Relaxed surfaces of Sb2Sn2Zn (C2/m)

Miller indices refer to the conventional cell with roughly a = 14.9 Å, b = 4.5 Å, c = 11.0 Å, beta = 120.3°. A slab's termination, or an adsorbate's site, needn't be the most stable one. Unless it was free, the lattice is the bulk crystal's, which may come from another functional.

A (20-1) slab (8 Sb, 8 Sn and 4 Zn atoms), relaxed in r2SCAN+rVV10:
20
Lattice="4.5161 0 0 2.2581 9.6926 0 0 0 27.9171" pbc="T T F"
Sb 2.258 8.559 7.415
Zn 4.516 7.379 7.851
Sb 2.258 3.344 8.339
Sn 4.516 5.004 8.988
Sn 2.258 9.55 10.008
Sn 2.258 1.513 10.508
Sn 4.516 5.83 11.702
Sb 2.258 7.564 12.055
Sb 2.258 2.603 13.122
Zn 4.516 3.886 13.486
Zn 2.258 8.706 14.431
Sb 2.258 0.297 14.795
Sb 4.516 5.028 15.862
Sn 2.258 6.762 16.215
Sn 2.258 1.386 17.409
Sn 4.516 3.042 17.909
Sn 2.258 7.588 18.929
Sb 4.516 9.248 19.578
Zn 2.258 5.213 20.066
Sb 4.516 4.033 20.502

A (111) slab (12 Sb, 12 Sn and 6 Zn atoms), relaxed in r2SCAN+rVV10:
30
Lattice="7.7744 0 0 -3.7748 11.2066 0 0 0 22.7288" pbc="T T F"
Sn 2.084 3.472 6.737
Sb 5.772 5.783 7.017
Sb 1.97 7.961 6.953
Zn 5.813 1.368 7.91
Sn -2.071 9.965 7.905
Sn 0.649 5.684 7.998
Sn 0.766 10.275 8.026
Zn 4.301 7.685 8.108
Sb 0.653 1.384 8.199
Sb 4.521 3.609 8.293
Sn 0.681 5.765 10.837
Sb 4.416 8.038 10.754
Zn 4.498 3.623 10.916
Sb 0.673 10.194 10.903
Sn 0.467 1.069 11.046
Sn 3.212 1.453 11.683
Sb -0.768 3.535 11.826
Zn 3.181 10.106 11.813
Sn -0.776 7.963 11.892
Sb 3.262 5.69 11.975
Sb 3.157 10.119 14.436
Sb 3.026 1.138 14.53
Zn 3.377 6.043 14.621
Sn -0.862 3.454 14.702
Sn -0.745 8.044 14.731
Zn 5.64 1.154 14.819
Sn 1.975 3.763 14.823
Sb 1.906 7.945 15.712
Sb 5.709 5.768 15.775
Sn -2.18 10.256 15.992

A (100) slab (16 Sb, 16 Sn and 8 Zn atoms), relaxed in r2SCAN+rVV10:
40
Lattice="9.0323 0 0 0 11.0086 0 0 0 25.9497" pbc="T T F"
Sb 4.557 8.545 6.822
Sb 8.984 8.734 6.862
Sn 5.04 5.66 7.077
Sn 7.808 6.372 7.796
Sn 2.316 9.463 8.357
Sn 6.679 9.604 8.418
Zn 2.266 0.995 8.888
Zn 6.758 1.117 8.986
Sb 0.013 2.201 9.524
Sb 4.486 2.203 9.58
Sb 4.607 5.026 9.882
Sb 0.037 5.015 9.975
Sn 6.739 8.25 10.937
Sn 2.294 8.309 10.938
Zn 2.36 5.698 11.025
Zn 6.802 5.596 11.201
Sn 9.027 1.209 12.211
Sb 9.027 9.398 12.224
Sn 4.526 1.202 12.252
Sb 4.522 9.39 12.379
Sb 2.258 4.888 13.555
Sn 2.255 2.068 13.683
Sn 6.785 2.061 13.724
Sb 6.786 4.88 13.711
Zn 9.011 8.682 14.734
Zn 4.42 8.58 14.91
Sn 0.041 6.029 14.998
Sn 4.486 5.969 14.997
Sb 6.743 9.263 15.96
Sb 2.173 9.252 16.053
Sb 2.294 1.066 16.355
Sb 6.768 1.068 16.411
Zn 0.022 2.153 16.948
Zn 4.514 2.274 17.047
Sn 0.101 4.674 17.517
Sn 4.464 4.815 17.578
Sn 8.004 7.906 18.139
Sn 1.74 8.618 18.858
Sb 6.828 5.544 19.073
Sb 2.224 5.733 19.112

A (10-1) slab (12 Sb, 12 Sn and 6 Zn atoms), relaxed in r2SCAN+rVV10:
30
Lattice="4.5161 0 0 0 13.3188 0 0 0 29.7538" pbc="T T F"
Sn 0 5.992 7.411
Sn 2.258 0.365 8.145
Sb 2.258 7.971 8.296
Zn 0 9.549 8.536
Sb 0 12.111 9.203
Sb 0 4.174 9.704
Sn 2.258 2.41 10.305
Sb 2.258 7.46 11.101
Zn 0 6.147 11.435
Sn 0 11.53 11.977
Sn 2.258 9.934 12.462
Zn 2.258 1.812 12.926
Sb 0 0.561 13.544
Sn 0 5.605 13.946
Sb 2.258 3.954 14.53
Sb 2.258 9.365 15.224
Sn 0 7.714 15.808
Sb 0 12.757 16.21
Zn 2.258 11.507 16.828
Sn 2.258 3.385 17.292
Sn 0 1.789 17.777
Zn 0 7.172 18.319
Sb 2.258 5.859 18.653
Sn 2.258 10.909 19.449
Sb 0 9.145 20.05
Sb 0 1.208 20.551
Zn 0 3.769 21.218
Sb 2.258 5.348 21.458
Sn 2.258 12.953 21.609
Sn 0 7.326 22.342

A (31-1) slab (16 Sb, 16 Sn and 8 Zn atoms), relaxed in r2SCAN+rVV10:
40
Lattice="9.9522 0 0 2.9488 9.6196 0 0 0 27.2232" pbc="T T F"
Sb 2.567 5.525 7.423
Sn 10.299 1.293 7.552
Sb 7.729 2.624 7.556
Sn 6.251 0.263 8.192
Zn 4.647 6.001 8.859
Zn 11.087 7.188 8.878
Sn 2.064 3.198 8.971
Sn 6.9 4.704 9.311
Sb 12.044 9.563 9.809
Sb 4.205 1.471 9.993
Sb 9.101 6.21 10.409
Sb 4.27 7.847 10.698
Sn 6.277 2.858 11.38
Sn 11.012 4.323 11.388
Zn 6.102 9.412 11.748
Zn 8.209 1.162 11.967
Sn 3.124 5.988 12.479
Sn 7.882 7.633 12.603
Sb 9.93 2.601 13.331
Sb 5.085 4.249 13.562
Sb 10.116 9.061 13.661
Sb 2.322 1.089 13.892
Sn 7.319 5.677 14.62
Sn 12.077 7.322 14.744
Zn 4.043 2.528 15.257
Zn 9.099 3.898 15.475
Sn 5.975 0.833 15.843
Sn 4.188 8.987 15.835
Sb 10.931 5.463 16.525
Sb 6.1 7.1 16.814
Sb 8.047 2.22 17.23
Sb 3.156 3.747 17.414
Sn 8.301 8.606 17.912
Sn 0.236 0.493 18.252
Zn 4.113 6.122 18.345
Zn 10.554 7.309 18.364
Sn 6.001 3.427 19.031
Sb 4.523 1.066 19.668
Sn 1.953 2.398 19.671
Sb 2.682 7.785 19.801
